Relaxed structures from a DFT study of the hcp Ru(10-10) / 6.9 F atoms per nm² / hcp Ru(10-10) junction

They can include metastable forms and reference structures, such as a clean host or a free molecule. Learned potentials proposed many of the starting structures, and made any amorphous part.

The stack (F4Ru98), relaxed in r2SCAN under constraints:
102
Lattice="6.8862 0 0 3.1517 8.3691 0 0 0 36" pbc="T T F"
Ru 5.824 0.837 6.5
Ru 3.7 2.511 6.5
Ru 1.576 4.185 6.5
Ru 6.338 5.858 6.5
Ru 4.214 7.532 6.5
Ru 3.443 0 7.281
Ru 1.319 1.674 7.281
Ru 6.081 3.348 7.281
Ru 3.957 5.021 7.281
Ru 8.719 6.695 7.281
Ru 0 0 8.842
Ru 4.762 1.674 8.842
Ru 2.638 3.348 8.842
Ru 7.4 5.021 8.842
Ru 5.276 6.695 8.842
Ru 2.381 0.837 9.623
Ru 7.143 2.511 9.623
Ru 5.019 4.185 9.623
Ru 2.895 5.858 9.623
Ru 7.657 7.532 9.623
Ru 5.819 0.844 11.177
Ru 3.695 2.512 11.179
Ru 1.576 4.183 11.191
Ru 6.338 5.851 11.18
Ru 4.217 7.534 11.173
Ru 1.315 1.68 11.961
Ru 6.081 3.347 11.964
Ru 3.956 5.013 11.997
Ru 8.717 6.697 11.967
Ru 6.595 8.368 11.987
Ru 4.787 1.682 13.538
Ru 2.635 3.334 13.546
Ru 7.393 5.027 13.546
Ru 10.032 8.364 13.537
Ru 5.268 6.701 13.553
Ru 2.403 0.843 14.337
Ru 7.143 2.527 14.326
Ru 2.891 5.835 14.267
Ru 7.646 7.531 14.26
Ru 5.025 4.193 14.363
Ru 5.829 0.87 15.733
Ru 4.218 7.57 15.72
Ru 3.686 2.532 15.922
Ru 1.606 4.113 15.903
Ru 6.304 5.884 15.854
Ru 1.328 1.665 16.6
Ru 3.335 0.037 16.67
Ru 4.026 4.937 16.665
Ru 6.066 3.351 16.769
F 8.178 5.987 16.784
F 3.361 6.822 17.548
F 8.49 8.178 17.541
F 0.522 0.644 18.304
Ru 2.634 3.28 18.32
Ru 4.674 1.694 18.423
Ru 5.365 6.594 18.418
Ru 7.372 4.966 18.488
Ru 2.396 0.747 19.234
Ru 7.094 2.518 19.185
Ru 5.015 4.099 19.166
Ru 2.871 5.761 19.355
Ru 7.634 7.43 19.368
Ru 3.675 2.438 20.726
Ru 5.809 0.796 20.821
Ru 1.557 4.104 20.762
Ru 6.297 5.788 20.751
Ru 4.206 7.469 20.828
Ru 1.307 1.604 21.542
Ru 6.065 3.297 21.542
Ru 3.913 4.949 21.55
Ru 6.584 8.299 21.535
Ru 8.706 6.636 21.551
Ru 4.744 1.618 23.091
Ru 2.619 3.284 23.124
Ru 7.385 4.951 23.127
Ru 5.257 6.632 23.101
Ru 3.135 8.304 23.121
Ru 2.362 0.78 23.908
Ru 7.124 2.448 23.897
Ru 5.005 4.119 23.908
Ru 2.881 5.787 23.911
Ru 7.634 7.466 23.915
Ru 5.805 0.773 25.465
Ru 3.681 2.447 25.465
Ru 1.557 4.12 25.465
Ru 6.319 5.794 25.465
Ru 4.195 7.468 25.465
Ru 1.3 1.61 26.246
Ru 6.062 3.284 26.246
Ru 3.938 4.957 26.246
Ru 8.7 6.631 26.246
Ru 6.576 8.305 26.246
Ru 4.743 1.61 27.807
Ru 2.619 3.284 27.807
Ru 7.381 4.957 27.807
Ru 5.257 6.631 27.807
Ru 3.133 8.305 27.807
Ru 2.362 0.773 28.588
Ru 7.124 2.447 28.588
Ru 5 4.12 28.588
Ru 2.876 5.794 28.588
Ru 7.638 7.468 28.588

The stack (F4Ru98), relaxed in r2SCAN under constraints:
102
Lattice="6.8862 0 0 3.1517 8.3691 0 0 0 36" pbc="T T F"
Ru 5.824 0.837 6.5
Ru 3.7 2.511 6.5
Ru 1.576 4.185 6.5
Ru 6.338 5.858 6.5
Ru 4.214 7.532 6.5
Ru 3.443 0 7.281
Ru 1.319 1.674 7.281
Ru 6.081 3.348 7.281
Ru 3.957 5.021 7.281
Ru 8.719 6.695 7.281
Ru 0 0 8.842
Ru 4.762 1.674 8.842
Ru 2.638 3.348 8.842
Ru 7.4 5.021 8.842
Ru 5.276 6.695 8.842
Ru 2.381 0.837 9.623
Ru 7.143 2.511 9.623
Ru 5.019 4.185 9.623
Ru 2.895 5.858 9.623
Ru 7.657 7.532 9.623
Ru 5.819 0.844 11.177
Ru 3.695 2.512 11.179
Ru 1.576 4.183 11.191
Ru 6.338 5.851 11.18
Ru 4.217 7.534 11.173
Ru 1.315 1.68 11.961
Ru 6.081 3.347 11.964
Ru 3.956 5.013 11.997
Ru 8.717 6.696 11.967
Ru 6.595 8.368 11.987
Ru 4.787 1.682 13.538
Ru 2.635 3.334 13.546
Ru 7.393 5.027 13.546
Ru 10.032 8.364 13.537
Ru 5.268 6.701 13.553
Ru 2.403 0.843 14.337
Ru 7.143 2.527 14.326
Ru 2.891 5.835 14.267
Ru 7.646 7.531 14.26
Ru 5.025 4.193 14.362
Ru 5.829 0.87 15.733
Ru 4.218 7.57 15.72
Ru 3.685 2.532 15.922
Ru 1.606 4.113 15.903
Ru 6.304 5.884 15.854
Ru 1.328 1.665 16.6
Ru 3.335 0.037 16.67
Ru 4.026 4.937 16.665
Ru 6.066 3.351 16.768
F 8.178 5.987 16.783
F 3.361 6.822 17.547
F 8.49 8.178 17.54
F 0.522 0.644 18.305
Ru 2.634 3.28 18.319
Ru 4.674 1.694 18.423
Ru 5.365 6.594 18.418
Ru 7.372 4.966 18.488
Ru 2.396 0.747 19.234
Ru 7.094 2.518 19.185
Ru 5.014 4.099 19.166
Ru 2.871 5.761 19.355
Ru 7.634 7.43 19.368
Ru 3.675 2.438 20.725
Ru 5.809 0.796 20.821
Ru 1.556 4.104 20.762
Ru 6.297 5.788 20.751
Ru 4.206 7.469 20.828
Ru 1.307 1.604 21.542
Ru 6.064 3.297 21.542
Ru 3.913 4.949 21.549
Ru 6.584 8.299 21.535
Ru 8.706 6.636 21.551
Ru 4.744 1.618 23.091
Ru 2.619 3.284 23.124
Ru 7.385 4.951 23.127
Ru 5.257 6.632 23.101
Ru 3.135 8.304 23.121
Ru 2.362 0.78 23.908
Ru 7.124 2.448 23.897
Ru 5.005 4.119 23.908
Ru 2.881 5.787 23.911
Ru 7.634 7.466 23.914
Ru 5.805 0.773 25.465
Ru 3.681 2.447 25.465
Ru 1.557 4.12 25.465
Ru 6.319 5.794 25.465
Ru 4.195 7.468 25.465
Ru 1.3 1.61 26.246
Ru 6.062 3.283 26.246
Ru 3.938 4.957 26.246
Ru 8.7 6.631 26.246
Ru 6.576 8.305 26.246
Ru 4.743 1.61 27.807
Ru 2.619 3.283 27.807
Ru 7.381 4.957 27.807
Ru 5.257 6.631 27.807
Ru 3.133 8.305 27.807
Ru 2.362 0.773 28.588
Ru 7.124 2.447 28.588
Ru 5 4.12 28.588
Ru 2.876 5.794 28.588
Ru 7.638 7.468 28.588

The stack (F4Ru98), relaxed in r2SCAN under constraints:
102
Lattice="6.8862 0 0 3.1517 8.3691 0 0 0 36" pbc="T T F"
Ru 5.824 0.837 6.5
Ru 3.7 2.511 6.5
Ru 1.576 4.185 6.5
Ru 6.338 5.858 6.5
Ru 4.214 7.532 6.5
Ru 3.443 0 7.281
Ru 1.319 1.674 7.281
Ru 6.081 3.348 7.281
Ru 3.957 5.021 7.281
Ru 8.719 6.695 7.281
Ru 0 0 8.842
Ru 4.762 1.674 8.842
Ru 2.638 3.348 8.842
Ru 7.4 5.021 8.842
Ru 5.276 6.695 8.842
Ru 2.381 0.837 9.623
Ru 7.143 2.511 9.623
Ru 5.019 4.185 9.623
Ru 2.895 5.858 9.623
Ru 7.657 7.532 9.623
Ru 5.826 0.834 11.183
Ru 3.699 2.514 11.181
Ru 8.459 4.187 11.188
Ru 6.338 5.858 11.191
Ru 4.216 7.533 11.186
Ru 3.443 0.001 11.974
Ru 1.32 1.673 11.96
Ru 6.084 3.346 11.964
Ru 3.948 5.03 11.965
Ru 8.725 6.694 11.967
Ru 6.868 0.006 13.546
Ru 4.763 1.673 13.541
Ru 2.654 3.334 13.533
Ru 7.408 5.034 13.524
Ru 5.273 6.699 13.535
Ru 2.37 0.828 14.325
Ru 7.16 2.509 14.306
Ru 5.021 4.2 14.309
Ru 2.897 5.857 14.346
Ru 7.644 7.523 14.323
Ru 5.849 0.804 15.811
Ru 3.663 2.535 15.813
Ru 1.581 4.176 15.89
Ru 6.332 5.865 15.889
Ru 4.216 7.531 15.907
Ru 6.11 3.373 16.482
Ru 3.439 0.004 16.581
Ru 3.94 5.03 16.619
Ru 1.308 1.659 16.709
Ru 8.727 6.704 16.725
F 5.624 2.409 18.115
Ru 2.539 3.364 18.187
Ru 7.478 4.909 18.214
Ru 5.234 6.798 18.242
Ru 3.189 8.301 18.327
F 4.159 0.845 18.383
F 5.619 4.919 19.039
Ru 2.86 5.837 19.105
Ru 2.304 0.863 19.221
Ru 7.246 2.408 19.24
Ru 7.71 7.344 19.195
F 4.166 3.345 19.299
Ru 1.594 4.112 20.717
Ru 4.212 7.433 20.701
Ru 5.849 0.743 20.809
Ru 6.344 5.763 20.841
Ru 3.683 2.399 20.942
Ru 1.32 1.593 21.525
Ru 8.721 6.609 21.51
Ru 6.605 8.274 21.523
Ru 6.125 3.237 21.608
Ru 3.938 4.968 21.611
Ru 4.764 1.569 23.112
Ru 2.627 3.256 23.118
Ru 7.417 4.945 23.101
Ru 5.297 6.617 23.101
Ru 3.155 8.285 23.083
Ru 2.378 0.734 23.912
Ru 7.13 2.44 23.901
Ru 5.025 4.099 23.89
Ru 2.922 5.763 23.888
Ru 7.665 7.441 23.901
Ru 5.83 0.748 25.466
Ru 3.706 2.422 25.466
Ru 1.582 4.096 25.466
Ru 6.344 5.77 25.466
Ru 4.22 7.443 25.466
Ru 1.325 1.585 26.246
Ru 6.087 3.259 26.246
Ru 3.963 4.933 26.246
Ru 8.725 6.606 26.246
Ru 6.601 8.28 26.246
Ru 4.768 1.585 27.808
Ru 2.644 3.259 27.808
Ru 7.406 4.933 27.808
Ru 5.282 6.606 27.808
Ru 3.158 8.28 27.808
Ru 2.387 0.748 28.588
Ru 7.149 2.422 28.588
Ru 5.025 4.096 28.588
Ru 2.901 5.77 28.588
Ru 7.663 7.443 28.588

The stack (F4Ru97), relaxed in r2SCAN under constraints:
101
Lattice="6.8862 0 0 3.1517 8.3691 0 0 0 36" pbc="T T F"
Ru 5.824 0.837 6.5
Ru 3.7 2.511 6.5
Ru 1.576 4.185 6.5
Ru 6.338 5.858 6.5
Ru 4.214 7.532 6.5
Ru 3.443 0 7.281
Ru 1.319 1.674 7.281
Ru 6.081 3.348 7.281
Ru 3.957 5.021 7.281
Ru 8.719 6.695 7.281
Ru 0 0 8.842
Ru 4.762 1.674 8.842
Ru 2.638 3.348 8.842
Ru 7.4 5.021 8.842
Ru 5.276 6.695 8.842
Ru 2.381 0.837 9.623
Ru 7.143 2.511 9.623
Ru 5.019 4.185 9.623
Ru 2.895 5.858 9.623
Ru 7.657 7.532 9.623
Ru 5.819 0.84 11.179
Ru 3.694 2.513 11.18
Ru 8.461 4.185 11.186
Ru 6.335 5.855 11.177
Ru 4.221 7.534 11.181
Ru 3.447 0 11.995
Ru 1.315 1.679 11.96
Ru 6.083 3.35 11.968
Ru 3.953 5.024 11.995
Ru 8.719 6.697 11.967
Ru 4.782 1.683 13.546
Ru 2.642 3.33 13.534
Ru 7.401 5.025 13.537
Ru 10.035 8.365 13.548
Ru 5.262 6.706 13.552
Ru 2.391 0.831 14.334
Ru 7.153 2.529 14.308
Ru 5.028 4.207 14.339
Ru 2.889 5.844 14.282
Ru 7.651 7.506 14.289
Ru 5.845 0.885 15.743
Ru 4.173 7.582 15.796
Ru 3.686 2.539 15.869
Ru 8.401 4.148 15.852
Ru 6.361 5.827 15.874
Ru 3.338 0.006 16.624
Ru 1.348 1.69 16.664
Ru 6.057 3.363 16.681
Ru 3.997 5.013 16.674
F 8.929 6.103 17.249
F 8.366 8.264 17.467
F 3.716 7.869 17.85
Ru 4.748 1.744 18.3
Ru 2.684 3.268 18.257
Ru 7.353 4.954 18.26
Ru 5.403 6.635 18.325
Ru 7.206 2.454 19.04
Ru 2.369 0.794 19.083
Ru 5.061 4.161 19.067
Ru 2.996 5.713 19.146
F 8.574 7.416 19.482
Ru 5.867 0.805 20.624
Ru 3.705 2.414 20.584
Ru 1.602 4.123 20.627
Ru 6.351 5.799 20.614
Ru 4.292 7.465 20.706
Ru 1.337 1.614 21.394
Ru 6.108 3.277 21.398
Ru 3.995 4.931 21.395
Ru 6.605 8.314 21.438
Ru 8.752 6.63 21.461
Ru 4.817 1.596 22.945
Ru 2.671 3.274 22.967
Ru 7.437 4.936 22.977
Ru 5.31 6.611 22.96
Ru 3.197 8.308 22.993
Ru 2.443 0.76 23.75
Ru 2.921 5.793 23.737
Ru 7.185 2.442 23.762
Ru 5.065 4.105 23.77
Ru 7.696 7.455 23.758
Ru 5.863 0.767 25.321
Ru 3.739 2.441 25.321
Ru 1.615 4.114 25.321
Ru 6.377 5.788 25.321
Ru 4.253 7.462 25.321
Ru 1.358 1.604 26.101
Ru 6.12 3.277 26.101
Ru 3.996 4.951 26.101
Ru 8.758 6.625 26.101
Ru 6.634 8.299 26.101
Ru 4.801 1.604 27.663
Ru 2.677 3.277 27.663
Ru 7.439 4.951 27.663
Ru 5.315 6.625 27.663
Ru 3.191 8.299 27.663
Ru 2.42 0.767 28.443
Ru 7.182 2.441 28.443
Ru 5.058 4.114 28.443
Ru 2.934 5.788 28.443
Ru 7.696 7.462 28.443

The stack (F4Ru95), relaxed in r2SCAN under constraints:
99
Lattice="6.8862 0 0 3.1517 8.3691 0 0 0 36" pbc="T T F"
Ru 5.824 0.837 6.5
Ru 3.7 2.511 6.5
Ru 1.576 4.185 6.5
Ru 6.338 5.858 6.5
Ru 4.214 7.532 6.5
Ru 3.443 0 7.281
Ru 1.319 1.674 7.281
Ru 6.081 3.348 7.281
Ru 3.957 5.021 7.281
Ru 8.719 6.695 7.281
Ru 0 0 8.842
Ru 4.762 1.674 8.842
Ru 2.638 3.348 8.842
Ru 7.4 5.021 8.842
Ru 5.276 6.695 8.842
Ru 2.381 0.837 9.623
Ru 7.143 2.511 9.623
Ru 5.019 4.185 9.623
Ru 2.895 5.858 9.623
Ru 7.657 7.532 9.623
Ru 5.82 0.83 11.183
Ru 3.68 2.512 11.196
Ru 8.455 4.187 11.216
Ru 6.361 5.85 11.203
Ru 4.227 7.519 11.203
Ru 3.442 0.005 11.964
Ru 1.311 1.682 11.987
Ru 6.071 3.343 11.998
Ru 3.98 5.016 11.989
Ru 8.741 6.7 11.976
Ru 0.01 0.016 13.522
Ru 4.779 1.651 13.531
Ru 2.647 3.361 13.511
Ru 7.394 5.04 13.5
Ru 5.281 6.699 13.543
Ru 2.401 0.831 14.3
Ru 7.138 2.518 14.284
Ru 4.981 4.145 14.261
Ru 2.886 5.884 14.264
Ru 7.648 7.522 14.301
Ru 4.208 7.515 15.84
Ru 5.804 0.774 15.875
Ru 3.778 2.449 15.925
F 7.47 3.455 16.064
F 4.91 4.173 16.357
Ru 8.627 6.711 16.533
Ru 6.622 8.361 16.589
Ru 1.33 1.626 16.665
F 2.484 4.808 17.003
F 6.851 5.621 17.064
Ru 5.332 6.597 18.139
Ru 3.218 8.231 18.149
Ru 4.788 1.587 18.188
Ru 2.704 3.151 18.279
Ru 2.421 0.704 18.958
Ru 7.162 2.362 18.992
Ru 5.142 4.053 18.983
Ru 2.938 5.763 19.008
Ru 7.735 7.46 18.977
Ru 5.873 0.723 20.528
Ru 3.761 2.398 20.493
Ru 1.604 4.076 20.528
Ru 6.414 5.74 20.522
Ru 4.272 7.394 20.468
Ru 4.018 4.905 21.242
Ru 1.355 1.548 21.274
Ru 6.121 3.249 21.288
Ru 8.79 6.57 21.263
Ru 6.655 8.26 21.295
Ru 2.69 3.232 22.824
Ru 5.337 6.571 22.824
Ru 4.826 1.551 22.865
Ru 7.458 4.911 22.85
Ru 3.204 8.249 22.855
Ru 2.438 0.716 23.631
Ru 7.203 2.392 23.636
Ru 5.071 4.061 23.64
Ru 2.957 5.74 23.636
Ru 7.709 7.414 23.639
Ru 5.881 0.717 25.194
Ru 3.757 2.391 25.194
Ru 1.632 4.065 25.194
Ru 6.394 5.739 25.194
Ru 4.27 7.413 25.194
Ru 1.375 1.554 25.975
Ru 6.138 3.228 25.975
Ru 4.013 4.902 25.975
Ru 8.775 6.576 25.975
Ru 6.651 8.25 25.975
Ru 4.819 1.554 27.536
Ru 2.694 3.228 27.536
Ru 7.457 4.902 27.536
Ru 5.332 6.576 27.536
Ru 3.208 8.25 27.536
Ru 2.438 0.717 28.317
Ru 7.2 2.391 28.317
Ru 5.076 4.065 28.317
Ru 2.951 5.739 28.317
Ru 7.713 7.413 28.317

One of the parted halves (F3Ru47), relaxed in r2SCAN with the first 20 atoms held:
50
Lattice="6.8862 0 0 3.1517 8.3691 0 0 0 36" pbc="T T F"
Ru 5.824 0.837 6.5
Ru 3.7 2.511 6.5
Ru 1.576 4.185 6.5
Ru 6.338 5.858 6.5
Ru 4.214 7.532 6.5
Ru 3.443 0 7.281
Ru 1.319 1.674 7.281
Ru 6.081 3.348 7.281
Ru 3.957 5.021 7.281
Ru 8.719 6.695 7.281
Ru 0 0 8.842
Ru 4.762 1.674 8.842
Ru 2.638 3.348 8.842
Ru 7.4 5.021 8.842
Ru 5.276 6.695 8.842
Ru 2.381 0.837 9.623
Ru 7.143 2.511 9.623
Ru 5.019 4.185 9.623
Ru 2.895 5.858 9.623
Ru 7.657 7.532 9.623
Ru 5.825 0.837 11.193
Ru 3.72 2.5 11.194
Ru 8.463 4.19 11.176
Ru 6.347 5.851 11.176
Ru 4.198 7.542 11.192
Ru 3.962 5.019 11.942
Ru 1.322 1.677 11.968
Ru 6.092 3.343 11.981
Ru 8.71 6.697 11.981
Ru 6.588 8.359 11.98
Ru 0.024 0.011 13.525
Ru 4.738 1.656 13.519
Ru 2.618 3.336 13.524
Ru 7.396 5.019 13.563
Ru 5.299 6.702 13.552
Ru 2.381 0.846 14.308
Ru 7.136 2.492 14.326
Ru 5.007 4.191 14.328
Ru 2.916 5.862 14.301
Ru 7.676 7.547 14.324
Ru 3.752 2.495 15.78
Ru 1.632 4.094 15.786
Ru 6.278 5.935 15.815
Ru 4.133 7.524 15.784
Ru 6.145 3.453 16.493
Ru 3.914 5.015 16.505
Ru 8.702 6.571 16.536
F 4.884 2.161 17.502
F 3.12 7.903 17.531
F 6.995 6.739 17.656

One of the parted halves (F4Ru47), relaxed in r2SCAN with the first 20 atoms held:
51
Lattice="6.8862 0 0 3.1517 8.3691 0 0 0 36" pbc="T T F"
Ru 5.824 0.837 6.5
Ru 3.7 2.511 6.5
Ru 1.576 4.185 6.5
Ru 6.338 5.858 6.5
Ru 4.214 7.532 6.5
Ru 3.443 0 7.281
Ru 1.319 1.674 7.281
Ru 6.081 3.348 7.281
Ru 3.957 5.021 7.281
Ru 8.719 6.695 7.281
Ru 0 0 8.842
Ru 4.762 1.674 8.842
Ru 2.638 3.348 8.842
Ru 7.4 5.021 8.842
Ru 5.276 6.695 8.842
Ru 2.381 0.837 9.623
Ru 7.143 2.511 9.623
Ru 5.019 4.185 9.623
Ru 2.895 5.858 9.623
Ru 7.657 7.532 9.623
Ru 5.821 0.836 11.204
Ru 3.717 2.508 11.196
Ru 8.455 4.191 11.176
Ru 6.333 5.859 11.177
Ru 4.192 7.538 11.196
Ru 3.947 5.023 11.945
Ru 3.436 0 11.979
Ru 1.324 1.684 11.987
Ru 6.093 3.34 11.976
Ru 8.709 6.705 11.969
Ru 0.018 0.01 13.533
Ru 4.743 1.669 13.537
Ru 5.295 6.701 13.528
Ru 2.616 3.341 13.559
Ru 7.404 5.024 13.557
Ru 2.384 0.828 14.242
Ru 7.103 2.518 14.299
Ru 4.993 4.181 14.291
Ru 2.92 5.851 14.316
Ru 7.673 7.538 14.303
Ru 1.609 4.151 15.81
Ru 6.288 5.925 15.79
Ru 3.703 2.462 15.895
Ru 4.252 7.599 15.885
Ru 8.672 6.617 16.444
Ru 6.052 3.433 16.514
Ru 3.989 5.024 16.452
F 2.359 0.884 16.605
F 9.828 7.851 17.548
F 4.859 2.17 17.605
F 7.75 3.329 17.629

One of the parted halves (F4Ru47), relaxed in r2SCAN with the first 20 atoms held:
51
Lattice="6.8862 0 0 3.1517 8.3691 0 0 0 36" pbc="T T F"
Ru 5.824 0.837 6.5
Ru 3.7 2.511 6.5
Ru 1.576 4.185 6.5
Ru 6.338 5.858 6.5
Ru 4.214 7.532 6.5
Ru 3.443 0 7.281
Ru 1.319 1.674 7.281
Ru 6.081 3.348 7.281
Ru 3.957 5.021 7.281
Ru 8.719 6.695 7.281
Ru 0 0 8.842
Ru 4.762 1.674 8.842
Ru 2.638 3.348 8.842
Ru 7.4 5.021 8.842
Ru 5.276 6.695 8.842
Ru 2.381 0.837 9.623
Ru 7.143 2.511 9.623
Ru 5.019 4.185 9.623
Ru 2.895 5.858 9.623
Ru 7.657 7.532 9.623
Ru 5.824 0.837 11.194
Ru 3.719 2.499 11.191
Ru 8.459 4.189 11.174
Ru 6.341 5.854 11.174
Ru 4.195 7.544 11.191
Ru 3.957 5.021 11.935
Ru 1.323 1.679 11.975
Ru 6.09 3.348 11.981
Ru 8.709 6.694 11.981
Ru 6.591 8.363 11.975
Ru 0.026 0.013 13.521
Ru 4.735 1.661 13.521
Ru 2.606 3.343 13.545
Ru 5.307 6.7 13.545
Ru 7.4 5.021 13.571
Ru 2.381 0.837 14.301
Ru 7.124 2.491 14.322
Ru 5.003 4.196 14.316
Ru 2.91 5.847 14.316
Ru 7.676 7.551 14.321
Ru 3.778 2.519 15.775
Ru 1.634 4.106 15.8
Ru 6.28 5.937 15.8
Ru 4.135 7.524 15.775
Ru 6.088 3.425 16.518
Ru 3.956 5.022 16.52
Ru 8.712 6.617 16.518
F 4.793 2.097 17.506
F 3.122 7.941 17.508
F 7.791 3.395 17.658
F 7.009 6.648 17.659

One of the parted halves (Ru50), relaxed in r2SCAN with the first 20 atoms held:
50
Lattice="6.8862 0 0 3.1517 8.3691 0 0 0 36" pbc="T T F"
Ru 5.835 0.782 25.325
Ru 3.711 2.455 25.325
Ru 1.587 4.129 25.325
Ru 6.349 5.803 25.325
Ru 4.224 7.477 25.325
Ru 1.33 1.618 26.105
Ru 6.092 3.292 26.105
Ru 3.968 4.966 26.105
Ru 8.73 6.64 26.105
Ru 6.606 8.314 26.105
Ru 4.773 1.618 27.667
Ru 2.649 3.292 27.667
Ru 7.411 4.966 27.667
Ru 5.287 6.64 27.667
Ru 3.162 8.314 27.667
Ru 2.392 0.782 28.447
Ru 7.154 2.455 28.447
Ru 5.03 4.129 28.447
Ru 2.906 5.803 28.447
Ru 7.668 7.477 28.447
Ru 4.775 1.62 18.402
Ru 2.65 3.293 18.403
Ru 7.413 4.967 18.403
Ru 5.289 6.642 18.401
Ru 3.164 8.314 18.402
Ru 2.393 0.782 19.088
Ru 7.156 2.456 19.089
Ru 5.032 4.13 19.088
Ru 2.908 5.804 19.088
Ru 7.669 7.478 19.089
Ru 5.836 0.783 20.628
Ru 3.712 2.456 20.628
Ru 1.589 4.129 20.628
Ru 6.35 5.804 20.628
Ru 4.226 7.477 20.628
Ru 1.331 1.619 21.401
Ru 6.093 3.293 21.4
Ru 3.969 4.966 21.401
Ru 8.731 6.64 21.4
Ru 6.607 8.314 21.401
Ru 4.774 1.618 22.986
Ru 2.649 3.292 22.986
Ru 7.411 4.966 22.986
Ru 5.287 6.64 22.986
Ru 3.163 8.314 22.986
Ru 2.392 0.782 23.764
Ru 7.154 2.455 23.764
Ru 5.03 4.129 23.764
Ru 2.906 5.803 23.764
Ru 7.668 7.477 23.764

One of the parted halves (F3Ru47), relaxed in r2SCAN with the first 20 atoms held:
50
Lattice="6.8862 0 0 3.1517 8.3691 0 0 0 36" pbc="T T F"
Ru 5.824 0.837 6.5
Ru 3.7 2.511 6.5
Ru 1.576 4.185 6.5
Ru 6.338 5.858 6.5
Ru 4.214 7.532 6.5
Ru 3.443 0 7.281
Ru 1.319 1.674 7.281
Ru 6.081 3.348 7.281
Ru 3.957 5.021 7.281
Ru 8.719 6.695 7.281
Ru 0 0 8.842
Ru 4.762 1.674 8.842
Ru 2.638 3.348 8.842
Ru 7.4 5.021 8.842
Ru 5.276 6.695 8.842
Ru 2.381 0.837 9.623
Ru 7.143 2.511 9.623
Ru 5.019 4.185 9.623
Ru 2.895 5.858 9.623
Ru 7.657 7.532 9.623
Ru 5.825 0.838 11.193
Ru 3.72 2.5 11.194
Ru 8.463 4.19 11.176
Ru 6.347 5.851 11.176
Ru 4.198 7.543 11.192
Ru 3.962 5.02 11.942
Ru 1.323 1.677 11.968
Ru 6.092 3.344 11.981
Ru 8.711 6.697 11.981
Ru 6.588 8.359 11.981
Ru 0.025 0.012 13.525
Ru 4.738 1.657 13.519
Ru 2.618 3.337 13.524
Ru 7.397 5.02 13.563
Ru 5.299 6.703 13.553
Ru 2.382 0.847 14.308
Ru 7.136 2.493 14.326
Ru 5.008 4.191 14.328
Ru 2.917 5.862 14.301
Ru 7.677 7.548 14.324
Ru 3.753 2.495 15.781
Ru 1.633 4.095 15.786
Ru 6.279 5.936 15.815
Ru 4.134 7.524 15.784
Ru 6.146 3.455 16.494
Ru 3.915 5.015 16.505
Ru 8.703 6.571 16.537
F 4.883 2.164 17.504
F 3.122 7.904 17.531
F 6.998 6.744 17.655

One of the parted halves (FRu50), relaxed in r2SCAN with the first 20 atoms held:
51
Lattice="6.8862 0 0 3.1517 8.3691 0 0 0 36" pbc="T T F"
Ru 5.835 0.782 25.325
Ru 3.711 2.455 25.325
Ru 1.587 4.129 25.325
Ru 6.349 5.803 25.325
Ru 4.224 7.477 25.325
Ru 1.33 1.618 26.105
Ru 6.092 3.292 26.105
Ru 3.968 4.966 26.105
Ru 8.73 6.64 26.105
Ru 6.606 8.314 26.105
Ru 4.773 1.618 27.667
Ru 2.649 3.292 27.667
Ru 7.411 4.966 27.667
Ru 5.287 6.64 27.667
Ru 3.162 8.314 27.667
Ru 2.392 0.782 28.447
Ru 7.154 2.455 28.447
Ru 5.03 4.129 28.447
Ru 2.906 5.803 28.447
Ru 7.668 7.477 28.447
F 5.839 0.787 16.714
Ru 4.785 1.608 18.341
Ru 3.147 8.322 18.341
Ru 2.64 3.296 18.407
Ru 7.41 4.966 18.42
Ru 5.295 6.638 18.406
Ru 2.391 0.783 19.09
Ru 7.167 2.474 19.112
Ru 5.023 4.111 19.09
Ru 2.912 5.823 19.09
Ru 7.653 7.458 19.112
Ru 5.834 0.781 20.618
Ru 3.704 2.457 20.626
Ru 1.594 4.136 20.632
Ru 6.34 5.797 20.633
Ru 4.231 7.477 20.627
Ru 1.328 1.616 21.399
Ru 6.086 3.286 21.401
Ru 3.967 4.966 21.404
Ru 8.734 6.646 21.402
Ru 6.605 8.316 21.4
Ru 4.772 1.617 22.977
Ru 2.644 3.295 22.995
Ru 7.41 4.966 22.989
Ru 5.289 6.637 22.995
Ru 3.162 8.316 22.977
Ru 2.392 0.782 23.769
Ru 7.152 2.455 23.765
Ru 5.029 4.126 23.767
Ru 2.905 5.806 23.767
Ru 7.669 7.477 23.765

One of the parted halves (F2Ru47), relaxed in r2SCAN with the first 20 atoms held:
49
Lattice="6.8862 0 0 3.1517 8.3691 0 0 0 36" pbc="T T F"
Ru 5.824 0.837 6.5
Ru 3.7 2.511 6.5
Ru 1.576 4.185 6.5
Ru 6.338 5.858 6.5
Ru 4.214 7.532 6.5
Ru 3.443 0 7.281
Ru 1.319 1.674 7.281
Ru 6.081 3.348 7.281
Ru 3.957 5.021 7.281
Ru 8.719 6.695 7.281
Ru 0 0 8.842
Ru 4.762 1.674 8.842
Ru 2.638 3.348 8.842
Ru 7.4 5.021 8.842
Ru 5.276 6.695 8.842
Ru 2.381 0.837 9.623
Ru 7.143 2.511 9.623
Ru 5.019 4.185 9.623
Ru 2.895 5.858 9.623
Ru 7.657 7.532 9.623
Ru 5.824 0.837 11.192
Ru 3.718 2.503 11.192
Ru 8.457 4.192 11.18
Ru 6.343 5.851 11.179
Ru 4.197 7.54 11.192
Ru 1.325 1.679 11.971
Ru 6.092 3.341 11.981
Ru 3.957 5.022 11.954
Ru 8.709 6.702 11.981
Ru 6.589 8.363 11.972
Ru 0.023 0.016 13.523
Ru 4.74 1.659 13.522
Ru 2.627 3.333 13.53
Ru 5.288 6.711 13.53
Ru 7.4 5.022 13.557
Ru 2.381 0.837 14.314
Ru 7.135 2.493 14.331
Ru 5 4.18 14.314
Ru 2.914 5.863 14.314
Ru 7.666 7.551 14.332
Ru 3.755 2.496 15.792
Ru 1.637 4.092 15.795
Ru 6.277 5.952 15.795
Ru 4.16 7.547 15.791
Ru 6.156 3.511 16.507
Ru 3.957 5.022 16.495
Ru 8.645 6.533 16.506
F 4.889 2.216 17.528
F 3.028 7.83 17.527
